Relaxed structures from a DFT study of F on O's site in amorphous In2O3

They can include metastable forms and reference structures, such as a clean host or a free molecule. Learned potentials proposed many of the starting structures, and made any amorphous part.

A periodic cell (FIn72O107, charge +1), relaxed in r2SCAN:
180
Lattice="13.4645 0 0 0 13.4645 0 0 0 13.4645" pbc="T T T"
O 0.578 4.322 0.076
O 2.829 1.95 0.192
In 7.092 0.011 0.26
In 0.873 0.638 0.333
O 8.393 1.67 0.255
In 7.834 5.135 0.34
In 13.405 6.601 0.257
In 10.405 1.052 0.417
In 3.895 13.416 0.536
In 4.718 2.978 0.558
In 10.459 7.748 0.592
O 4.269 7.793 0.596
O 5.579 11.947 0.607
O 11.502 5.909 0.737
In 8.908 10.655 0.703
O 12.528 8.495 0.8
In 3.182 6.031 0.896
In 6.399 7.836 0.973
O 2.057 12.493 0.971
O 12.338 0.408 1.094
O 11.364 2.942 1.122
O 8.62 7.001 1.236
O 9.926 12.533 1.213
O 13.07 11.01 1.677
O 10.221 9.51 1.807
O 6.405 5.892 1.876
O 2.084 9.239 1.867
O 3.435 4.186 1.995
O 1.241 6.025 2.022
In 1.252 3.888 2.095
O 0.922 1.823 2.219
O 8.837 4.379 2.166
O 7.185 0.446 2.348
O 5.981 3.035 2.286
In 10.988 4.676 2.285
In 8.112 2.473 2.419
In 11.715 12.343 2.444
O 4.041 0.785 2.497
O 5.865 9.082 2.579
In 1.684 11.217 2.574
In 5.91 11.161 2.571
O 8.005 11.114 2.67
O 9.961 1.378 2.794
In 12.244 1.836 2.814
In 12.525 9.222 2.782
In 3.874 8.82 2.972
O 3.826 11.001 3.134
In 5.127 4.972 3.193
In 8.364 6.289 3.247
O 3.774 6.683 3.168
In 8.875 13.026 3.242
O 12.764 3.862 3.316
In 2.378 1.274 3.698
In 5.673 1.28 3.694
O 10.405 5.927 3.821
In 9.35 9.804 3.847
O 12.522 0.131 3.91
In 1.809 6.897 3.858
O 10.423 11.705 4
O 0.006 7.828 4.101
O 8.207 8.165 4.131
O 1.906 12.759 4.108
O 0.198 10.709 4.225
O 5.894 12.45 4.313
O 11.176 9.003 4.375
O 7.372 2.306 4.519
O 1.834 3.092 4.547
O 6.897 5.927 4.75
O 2.679 8.77 4.808
In 3.83 12.232 4.848
O 4.901 3.995 4.99
In 11.579 7.117 5.095
O 4.16 0.894 5.207
In 0.028 3.87 5.348
In 0.108 12.572 5.381
O 8.548 13.184 5.385
O 1.623 5.552 5.473
In 6.841 8.03 5.626
O 5.666 9.776 5.595
In 0.615 9.349 5.743
In 6.884 4.096 5.774
In 6.877 11.57 5.921
In 3.111 4.066 5.96
O 8.624 10.506 5.987
O 12.418 5.445 6.149
In 10.239 12.092 6.098
O 11.964 2.689 6.177
In 8.388 1.538 6.349
O 1.189 0.541 6.515
O 8.87 3.561 6.477
In 3.838 9.289 6.573
In 10.706 4.361 6.716
O 10.035 6.537 6.742
F 4.946 7.261 6.676
O 3.456 11.497 6.744
O 12.842 7.97 6.764
O 11.96 13.091 6.791
O 6.524 2.297 7.143
In 4.787 1.109 7.197
O 0.542 11.049 7.214
In 1.177 6.543 7.272
O 1.948 8.53 7.324
O 3.648 2.793 7.457
O 10.806 10.717 7.526
In 13.037 1.459 7.566
O 7.66 8.295 7.554
O 6.187 12.69 7.575
O 6.825 5.181 7.692
O 2.976 5.408 7.841
O 0.718 3.392 7.948
In 1.94 12.696 7.983
In 8.473 6.513 8.138
In 9.058 9.791 8.104
O 8.955 0.659 8.154
In 11.601 7.069 8.182
In 4.933 5.905 8.402
O 4.618 9.597 8.494
In 12.283 11.718 8.567
O 3.79 0.12 8.753
O 10.934 5.03 8.761
In 4.66 11.616 8.784
In 6.86 3.309 8.951
O 0.001 6.345 8.97
In 1.234 9.59 9.021
In 2.627 3.57 9.062
O 0.251 13.345 9.107
O 10.261 8.298 9.2
O 12.033 2.144 9.341
In 12.888 4.207 9.442
In 7.42 13.166 9.389
O 2.438 11.257 9.532
O 8.534 11.269 9.532
O 5.156 4.224 9.722
In 10.109 1.423 9.771
O 12.81 9.992 9.782
O 8.747 3.189 9.937
O 6.392 1.58 10.113
O 11.179 12.872 10.063
O 8.303 6.227 10.156
O 4.904 6.803 10.23
O 2.315 8.223 10.162
In 4.396 8.76 10.377
O 5.745 12.278 10.512
O 3.102 2.362 10.645
O 1.386 4.601 10.564
In 9.865 4.934 10.728
In 4.537 0.853 10.835
O 6.457 9.262 10.762
In 12.806 0.557 10.921
In 1.121 6.703 10.853
In 11.43 8.776 10.944
O 8.678 0.458 11.025
O 11.866 4.596 11.22
In 9.648 11.956 11.178
In 7.842 7.923 11.474
In 5.362 5.255 11.574
In 2.121 11.599 11.591
O 12.802 7.38 11.684
In 7.862 2.475 11.826
O 11.095 1.593 11.955
O 3.97 10.097 12.011
O 3.329 13.124 11.993
O 9.844 7.895 12.064
O 0.357 1.95 12.171
In 2.065 3.322 12.203
O 10.917 10.548 12.217
In 6.096 10.798 12.158
O 0.202 12.557 12.226
O 1.141 9.961 12.36
O 9.133 4.166 12.504
O 6.7 6.577 12.617
O 6.403 3.771 12.749
O 8.028 11.876 12.655
In 12.248 3.348 12.758
O 3.765 4.643 12.801
O 1.865 6.972 12.893
O 5.473 1.139 12.999
In 12.842 10.699 13.083
In 2.664 8.936 13.3
O 7.372 9.377 13.36

A periodic cell (FIn72O107, charge +1), relaxed in HSE06:
180
Lattice="13.4645 0 0 0 13.4645 0 0 0 13.4645" pbc="T T T"
O 0.565 4.308 0.049
O 8.381 1.657 0.246
O 2.828 1.948 0.176
In 13.367 6.62 0.245
In 7.078 0.011 0.268
In 0.862 0.642 0.328
In 10.388 1.051 0.426
In 7.836 5.138 0.35
In 4.708 2.976 0.545
O 4.269 7.708 0.469
In 3.89 13.428 0.534
In 10.44 7.772 0.603
O 5.569 11.963 0.627
O 11.481 5.929 0.729
In 8.836 10.663 0.738
O 12.511 8.493 0.828
In 3.133 6.023 0.871
In 6.351 7.823 0.961
O 2.054 12.532 0.997
O 12.328 0.407 1.09
O 11.36 2.946 1.108
O 8.614 6.992 1.224
O 9.913 12.538 1.224
O 13.066 11.014 1.686
O 10.179 9.533 1.784
O 6.415 5.911 1.93
O 2.132 9.276 1.852
In 1.21 3.891 2.045
O 3.397 4.188 1.975
O 1.205 6.009 2.019
O 0.914 1.838 2.205
O 8.825 4.373 2.164
O 5.949 3.038 2.283
In 10.97 4.683 2.257
O 7.188 0.465 2.353
In 8.094 2.482 2.43
In 11.699 12.341 2.432
O 4.038 0.795 2.498
O 5.778 9.098 2.52
In 1.694 11.239 2.578
In 5.879 11.16 2.579
O 7.974 11.136 2.688
O 9.945 1.386 2.782
In 12.23 1.827 2.795
In 12.56 9.222 2.788
In 3.838 8.837 3.039
In 5.075 4.956 3.146
O 3.735 6.693 3.116
In 8.363 6.325 3.244
O 3.805 11.012 3.19
In 8.871 13.035 3.241
O 12.744 3.84 3.294
In 2.373 1.292 3.663
In 5.674 1.263 3.687
O 10.41 5.976 3.758
In 9.364 9.814 3.834
O 12.518 0.124 3.887
In 1.798 6.855 3.86
O 10.414 11.706 3.992
O 0.033 7.838 4.096
O 8.162 8.225 4.077
O 1.905 12.794 4.107
O 0.24 10.706 4.234
O 11.182 8.984 4.335
O 5.883 12.438 4.325
O 7.336 2.322 4.52
O 1.836 3.07 4.582
O 7.023 5.972 4.841
O 2.69 8.724 4.851
In 3.815 12.264 4.869
O 4.908 4.133 5.008
In 11.593 7.107 5.069
O 4.182 0.911 5.211
In 0.019 3.858 5.31
In 0.107 12.582 5.371
O 8.568 13.209 5.376
O 1.623 5.542 5.494
In 6.892 8.037 5.648
O 5.684 9.75 5.625
In 6.9 4.122 5.777
In 0.631 9.344 5.755
In 6.87 11.558 5.923
In 3.117 4.06 5.964
O 8.625 10.531 5.995
O 12.383 5.414 6.069
In 10.239 12.101 6.085
O 12.001 2.687 6.199
In 8.365 1.54 6.35
O 8.889 3.542 6.444
O 1.18 0.516 6.536
In 3.859 9.286 6.596
In 10.716 4.339 6.72
F 4.977 7.266 6.748
O 12.868 7.93 6.738
O 3.464 11.49 6.743
O 10.053 6.52 6.757
O 11.964 13.083 6.771
O 6.516 2.306 7.146
In 4.785 1.117 7.2
O 0.549 11.044 7.201
In 1.221 6.554 7.287
O 1.959 8.538 7.345
O 3.66 2.805 7.463
O 10.808 10.742 7.515
In 13.039 1.443 7.579
O 7.726 8.301 7.554
O 6.192 12.676 7.576
O 6.847 5.162 7.722
O 2.989 5.39 7.852
O 0.714 3.346 8.007
In 1.934 12.679 7.985
In 8.482 6.502 8.129
In 9.096 9.798 8.116
O 8.918 0.675 8.161
In 11.621 7.053 8.168
In 4.944 5.867 8.424
O 4.595 9.615 8.522
In 12.294 11.71 8.556
O 3.792 0.115 8.74
O 10.963 5.004 8.748
In 4.665 11.626 8.783
O 0.014 6.324 8.948
In 6.864 3.279 8.96
In 1.257 9.59 9.037
In 2.598 3.549 9.056
O 0.245 13.331 9.108
O 10.337 8.32 9.186
O 12.013 2.118 9.344
In 12.886 4.189 9.45
In 7.424 13.147 9.399
O 2.431 11.267 9.539
O 8.554 11.259 9.543
In 10.101 1.393 9.763
O 5.213 4.225 9.758
O 12.84 9.997 9.762
O 8.74 3.166 9.946
O 6.391 1.562 10.131
O 8.391 6.265 10.149
O 11.179 12.864 10.051
O 4.893 6.786 10.234
O 2.311 8.216 10.184
In 4.408 8.742 10.384
O 5.753 12.26 10.505
O 3.112 2.366 10.636
O 1.385 4.603 10.569
In 9.865 4.892 10.71
In 4.535 0.853 10.834
O 6.463 9.235 10.788
In 12.795 0.54 10.915
In 1.109 6.698 10.852
In 11.449 8.8 10.94
O 8.685 0.44 11.02
O 11.85 4.553 11.215
In 9.658 11.952 11.184
In 7.856 7.916 11.491
In 5.356 5.261 11.597
In 2.136 11.6 11.588
O 12.792 7.379 11.667
In 7.853 2.482 11.838
O 11.102 1.562 11.974
O 3.981 10.083 12.004
O 3.359 13.104 11.994
O 9.833 8.02 12.092
O 0.36 1.934 12.157
In 2.063 3.312 12.187
O 10.996 10.59 12.166
In 6.092 10.786 12.157
O 0.228 12.57 12.224
O 1.166 9.993 12.402
O 9.101 4.174 12.486
O 6.72 6.562 12.616
In 12.252 3.31 12.744
O 8.02 11.874 12.667
O 6.396 3.776 12.772
O 3.754 4.631 12.796
O 1.816 6.979 12.902
O 5.468 1.139 13.009
In 12.864 10.737 13.088
In 2.682 8.924 13.294
O 7.318 9.388 13.393

A periodic cell (FIn72O107, charge -1), relaxed in r2SCAN:
180
Lattice="13.4645 0 0 0 13.4645 0 0 0 13.4645" pbc="T T T"
O 0.566 4.293 0.09
O 4.374 7.614 0.065
O 2.815 1.946 0.22
In 7.081 0.072 0.269
In 0.918 0.614 0.347
O 8.403 1.727 0.298
In 7.798 5.113 0.346
In 13.42 6.591 0.327
In 10.415 1.079 0.448
In 3.903 13.42 0.542
In 4.734 2.994 0.55
In 10.416 7.674 0.571
In 8.936 10.65 0.611
O 5.585 11.982 0.563
O 11.503 5.887 0.765
In 6.377 7.798 0.793
O 12.511 8.467 0.847
In 3.297 6.033 0.904
O 2.086 12.457 1.02
O 12.383 0.426 1.099
O 11.395 2.931 1.124
O 10.005 12.523 1.149
O 8.542 6.978 1.306
O 6.07 5.781 1.482
O 10.171 9.44 1.721
O 13.133 10.963 1.7
O 3.455 4.173 2
O 1.27 5.986 2.037
O 2.292 9.133 2.003
In 1.309 3.857 2.086
O 8.857 4.366 2.138
O 5.812 9.152 2.246
O 0.968 1.794 2.26
O 6.005 2.968 2.282
In 10.999 4.635 2.298
O 7.206 0.401 2.362
In 11.799 12.345 2.41
O 4.049 0.737 2.526
In 8.124 2.469 2.467
O 8.02 11.117 2.539
In 5.933 11.205 2.512
In 1.773 11.12 2.609
O 9.991 1.354 2.788
In 12.297 1.817 2.828
In 12.509 9.205 2.816
O 3.836 6.738 3.109
In 5.199 4.94 3.173
O 3.899 11.013 3.177
In 8.919 12.988 3.198
O 12.776 3.84 3.319
In 8.451 6.283 3.322
In 4.154 8.847 3.412
In 5.678 1.252 3.706
In 9.255 9.691 3.671
In 2.4 1.214 3.765
In 1.836 6.969 3.79
O 12.573 0.107 3.926
O 10.454 5.87 3.868
O 10.462 11.636 3.855
O 13.437 7.796 4.13
O 8.048 8.104 4.195
O 0.177 10.668 4.242
O 1.964 12.676 4.156
O 11.083 8.952 4.308
O 6.911 5.469 4.351
O 5.991 12.392 4.37
O 7.398 2.178 4.544
O 1.815 3.025 4.611
O 4.837 3.88 4.949
O 2.56 8.752 4.88
In 3.921 12.169 4.913
In 11.556 7.125 5.143
O 4.181 0.836 5.231
O 5.317 9.453 5.248
In 0.025 3.865 5.343
O 1.633 5.573 5.414
In 0.18 12.536 5.404
O 8.726 13.19 5.408
O 8.607 10.418 5.582
In 6.838 3.997 5.753
In 0.563 9.312 5.783
In 10.366 11.915 5.923
In 3.095 4.083 5.961
In 7.109 8.673 5.985
In 7.109 11.813 6.021
O 11.96 2.694 6.203
O 12.479 5.458 6.202
In 8.455 1.54 6.402
O 8.901 3.564 6.412
O 1.242 0.496 6.564
In 10.701 4.4 6.747
O 10.01 6.552 6.748
In 3.749 9.156 6.655
O 11.981 13.016 6.748
F 4.779 7.215 6.814
O 12.667 8.037 6.796
O 3.55 11.429 6.795
In 4.797 1.137 7.227
O 6.559 2.328 7.158
In 1.016 6.455 7.242
O 0.527 11.023 7.209
O 1.818 8.434 7.374
O 3.65 2.804 7.473
In 13.066 1.446 7.565
O 6.716 5.153 7.621
O 6.934 10.357 7.595
O 10.594 10.814 7.614
O 6.277 13.009 7.565
In 8.148 6.787 7.825
O 0.688 3.406 7.941
O 2.86 5.367 7.863
In 2.005 12.629 8.05
O 8.987 0.744 8.243
In 11.447 7.157 8.256
In 4.829 5.863 8.423
In 8.866 10.036 8.421
O 4.366 9.557 8.588
In 5.025 11.496 8.593
In 12.25 11.723 8.556
O 3.86 0.003 8.752
O 10.954 5.06 8.763
In 6.844 3.369 8.955
O 13.378 6.415 9.01
In 2.567 3.549 9.059
In 1.197 9.538 9.069
O 0.24 13.351 9.08
O 10.152 8.495 9.264
O 12.072 2.164 9.352
In 12.858 4.244 9.451
In 7.45 13.305 9.481
O 2.268 11.227 9.603
In 10.152 1.52 9.827
O 5.131 4.232 9.764
O 12.751 9.998 9.78
O 8.533 11.46 9.849
O 8.734 3.253 9.924
O 8.332 6.36 9.87
O 6.363 1.629 10.139
O 11.21 12.912 10.095
O 4.884 6.811 10.228
O 2.27 8.211 10.253
In 4.343 8.743 10.477
O 5.767 12.281 10.471
O 3.037 2.305 10.611
O 1.335 4.595 10.58
O 6.462 9.288 10.639
In 9.798 5.044 10.656
In 4.499 0.794 10.771
In 12.867 0.539 10.925
In 1.076 6.697 10.911
In 11.407 8.818 10.987
O 8.706 0.605 11.116
O 11.796 4.6 11.22
In 7.878 7.94 11.314
In 9.742 12.141 11.358
In 5.335 5.309 11.611
In 2.17 11.545 11.639
O 12.772 7.422 11.735
In 7.871 2.538 11.839
O 11.129 1.584 11.977
O 9.854 7.791 12.029
O 3.286 13.153 12.011
O 4.007 10.142 12.056
In 6.153 10.819 12.092
O 0.368 1.93 12.186
In 2.064 3.301 12.2
O 10.912 10.561 12.298
O 0.214 12.521 12.256
O 9.119 4.244 12.454
O 6.857 6.547 12.459
O 1.208 9.933 12.492
In 12.251 3.357 12.742
O 6.386 3.769 12.724
O 8.028 11.961 12.686
O 3.74 4.593 12.78
O 5.452 1.157 13.001
O 1.837 6.949 12.954
In 12.877 10.652 13.118
O 7.445 9.361 13.201
In 2.748 8.906 13.41

A periodic cell (FIn72O107, charge -1), relaxed in HSE06:
180
Lattice="13.4645 0 0 0 13.4645 0 0 0 13.4645" pbc="T T T"
O 0.559 4.29 0.089
O 4.333 7.626 0.107
O 2.809 1.953 0.199
In 7.073 0.065 0.285
In 0.928 0.657 0.331
O 8.404 1.705 0.292
In 7.789 5.12 0.347
In 13.399 6.555 0.344
In 10.414 1.067 0.453
In 3.906 13.429 0.547
In 4.734 2.999 0.558
In 10.425 7.661 0.594
In 8.874 10.648 0.634
O 5.58 11.985 0.59
O 11.47 5.82 0.687
In 6.338 7.798 0.804
In 3.28 6.034 0.914
O 12.479 8.337 0.966
O 2.078 12.502 1.032
O 12.395 0.4 1.082
O 11.401 2.906 1.115
O 10.002 12.521 1.156
O 8.542 6.96 1.296
O 6.062 5.786 1.483
O 10.119 9.444 1.693
O 13.111 10.946 1.671
O 3.451 4.177 1.996
O 2.294 9.178 1.991
In 1.307 3.855 2.059
O 8.858 4.347 2.118
O 1.267 5.967 2.061
O 0.972 1.811 2.254
O 5.995 2.967 2.292
In 10.991 4.624 2.264
O 5.797 9.134 2.281
O 7.217 0.411 2.369
In 11.793 12.328 2.401
O 4.045 0.756 2.526
In 8.116 2.468 2.474
In 5.923 11.181 2.525
In 1.785 11.146 2.598
O 8.006 11.127 2.555
O 9.984 1.351 2.782
In 12.301 1.798 2.803
In 12.575 9.188 2.832
O 3.821 6.735 3.114
In 5.204 4.944 3.173
O 3.895 11.01 3.205
In 8.924 12.988 3.193
O 12.759 3.813 3.297
In 8.467 6.289 3.309
In 4.131 8.843 3.423
In 5.684 1.234 3.695
In 9.282 9.69 3.66
In 2.4 1.223 3.751
O 10.477 5.904 3.801
In 1.844 6.927 3.825
O 12.587 0.093 3.895
O 10.464 11.648 3.856
O 0.009 7.792 4.163
O 8.094 8.099 4.205
O 0.218 10.661 4.226
O 1.97 12.697 4.152
O 6.949 5.428 4.313
O 11.113 8.945 4.278
O 5.983 12.375 4.378
O 7.378 2.18 4.547
O 1.807 3.003 4.644
O 2.575 8.716 4.904
In 3.916 12.184 4.918
O 4.832 3.97 4.986
In 11.562 7.121 5.13
O 4.198 0.843 5.228
In 0.006 3.865 5.303
O 5.327 9.406 5.266
In 0.18 12.534 5.389
O 8.723 13.198 5.409
O 1.623 5.551 5.45
O 8.606 10.434 5.542
In 6.844 4.008 5.754
In 0.581 9.305 5.783
In 10.356 11.925 5.915
In 3.085 4.06 5.98
In 7.148 8.689 5.976
In 7.117 11.814 6.019
O 11.987 2.697 6.215
O 12.448 5.437 6.152
In 8.435 1.539 6.398
O 8.914 3.547 6.394
O 1.228 0.478 6.566
In 10.705 4.388 6.748
In 3.768 9.151 6.666
O 11.982 13.005 6.723
O 10.018 6.544 6.751
O 12.688 8.009 6.788
O 3.558 11.429 6.786
F 4.773 7.209 6.886
In 4.794 1.135 7.223
O 6.549 2.331 7.152
O 0.525 11.024 7.178
In 1.04 6.468 7.26
O 1.827 8.443 7.388
O 3.642 2.79 7.49
In 13.066 1.442 7.562
O 6.735 5.144 7.632
O 6.985 10.359 7.587
O 10.576 10.85 7.613
O 6.266 12.999 7.559
In 8.153 6.787 7.826
O 2.867 5.34 7.879
O 0.676 3.371 8
In 1.993 12.626 8.037
O 8.949 0.751 8.243
In 11.454 7.15 8.244
In 4.837 5.823 8.445
In 8.891 10.035 8.444
In 12.248 11.731 8.543
O 4.368 9.583 8.596
In 5.017 11.512 8.581
O 3.85 0.003 8.742
O 10.964 5.047 8.749
In 6.852 3.335 8.952
O 13.378 6.399 8.997
In 2.534 3.533 9.059
In 1.197 9.544 9.069
O 0.226 13.356 9.064
O 12.043 2.151 9.343
O 10.217 8.515 9.26
In 12.851 4.238 9.458
In 7.444 13.287 9.488
O 2.25 11.238 9.586
In 10.138 1.491 9.814
O 5.198 4.232 9.789
O 12.765 10.019 9.757
O 8.722 3.227 9.925
O 8.392 6.397 9.876
O 8.544 11.457 9.862
O 6.35 1.601 10.135
O 11.208 12.92 10.093
O 4.818 6.781 10.243
O 2.247 8.231 10.277
In 4.345 8.727 10.46
O 5.77 12.254 10.456
O 3.05 2.329 10.615
O 1.331 4.614 10.591
In 9.788 4.999 10.622
O 6.459 9.254 10.664
In 4.49 0.803 10.754
In 12.857 0.578 10.897
In 1.06 6.708 10.92
In 11.433 8.854 11.002
O 8.701 0.602 11.109
O 11.771 4.564 11.204
In 7.886 7.935 11.345
In 9.742 12.149 11.361
In 5.335 5.301 11.623
In 2.227 11.541 11.612
O 12.762 7.429 11.733
In 7.875 2.537 11.855
O 11.128 1.569 11.99
O 4 10.117 12.039
O 3.347 13.131 12.011
O 9.838 7.959 12.083
In 6.137 10.806 12.085
O 0.362 1.962 12.166
In 2.066 3.322 12.194
O 0.287 12.608 12.209
O 11.002 10.637 12.253
O 9.079 4.262 12.425
O 6.838 6.553 12.464
O 1.202 10.003 12.518
In 12.24 3.355 12.74
O 6.385 3.764 12.735
O 8.026 11.959 12.694
O 3.741 4.598 12.791
O 5.454 1.162 13.041
O 1.805 6.952 12.973
In 12.911 10.853 13.07
O 7.369 9.38 13.237
In 2.708 8.904 13.407
